Relaxed surfaces of ScTi2N3 (Immm)

Miller indices refer to the conventional cell with roughly a = 3.1 Å, b = 4.3 Å, c = 9.2 Å. A slab's termination, or an adsorbate's site, needn't be the most stable one. Unless it was free, the lattice is the bulk crystal's, which may come from another functional.

A (010) slab (15 N, 5 Sc and 10 Ti atoms), relaxed in r2SCAN:
30
Lattice="3.0442 0 0 0 9.1389 0 0 0 23.5427" pbc="T T F"
Sc 0 0 7.428
N 1.522 1.609 7.444
N 1.522 4.569 7.426
N 1.522 7.53 7.444
Ti 0 3.076 7.61
Ti 0 6.063 7.61
N 0 0 9.561
Ti 1.522 1.491 9.61
N 0 2.991 9.612
Sc 1.522 4.569 9.646
N 0 6.148 9.612
Ti 1.522 7.648 9.61
Sc 0 0 11.771
N 1.522 1.572 11.771
Ti 0 3.039 11.771
N 1.522 4.569 11.771
Ti 0 6.1 11.771
N 1.522 7.567 11.771
Ti 1.522 1.491 13.932
N 0 2.991 13.931
Sc 1.522 4.569 13.897
N 0 6.148 13.931
Ti 1.522 7.648 13.932
N 0 0 13.981
Ti 0 3.076 15.932
Ti 0 6.063 15.932
Sc 0 0 16.114
N 1.522 1.609 16.099
N 1.522 4.569 16.116
N 1.522 7.53 16.099

A (103) slab (15 N, 5 Sc and 10 Ti atoms), relaxed in r2SCAN:
30
Lattice="4.3214 0 0 -2.1607 6.46 0 0 0 23.5924" pbc="T T F"
Sc 2.161 2.159 7.443
N 0 2.168 7.47
N 2.161 4.353 7.492
N 0 6.39 7.452
Ti 0 4.311 7.629
Ti 2.161 6.429 7.646
Ti 0 2.143 9.628
N 2.161 2.198 9.624
N 0 4.277 9.604
Ti 2.161 4.294 9.637
N 2.161 6.455 9.639
Sc 2.161 0.031 9.673
Ti 0 0.007 11.747
N 2.161 0.043 11.834
N 0 2.122 11.759
Ti 2.161 2.158 11.845
Sc 0 4.312 11.796
N 2.161 4.312 11.796
Sc 0 2.134 13.92
Ti 2.161 0.022 13.964
N 2.161 2.17 13.953
N 0 4.348 13.988
Ti 2.161 4.331 13.955
N 2.161 6.427 13.968
Ti 2.161 2.196 15.947
Ti 0 4.314 15.963
Sc 0 0.006 16.15
N 0 2.235 16.14
N 2.161 4.272 16.101
N 0 6.457 16.123
